Relaxed structures from a DFT study of rutile TiO2; (100) film strained 25% of the way to the lattice of RhO2

They can include metastable forms, forms that only their symmetry keeps from distorting, and reference structures, such as a clean host or a free molecule. Many lattices were held, and may come from another functional. Learned potentials proposed many of the starting structures, and made any amorphous part.

A crystal, started in the rutile structure (TiO2), relaxed in PBEsol while clamped as a (100) film:
{"group": "Pnn2", "cell": {"a": 4.562, "b": 4.586, "c": 2.974}, "sites": [["O", "4c", 0.1967, 0.3055, 0.5035], ["Ti", "2b", 0, 0.5, 0.9829]]}

A crystal, started in the rutile structure (TiO2), relaxed in r2SCAN+rVV10 while clamped as a (100) film:
{"group": "Pnnm", "cell": {"a": 4.556, "b": 4.574, "c": 2.984}, "sites": [["O", "4g", 0.1963, 0.3054, 0], ["Ti", "2d", 0, 0.5, 0.5]]}

A crystal, started in the rutile structure (TiO2), relaxed in LDA while clamped as a (100) film:
{"group": "Pnnm", "cell": {"a": 4.521, "b": 4.542, "c": 2.955}, "sites": [["O", "4g", 0.1969, 0.3054, 0], ["Ti", "2d", 0, 0.5, 0.5]]}
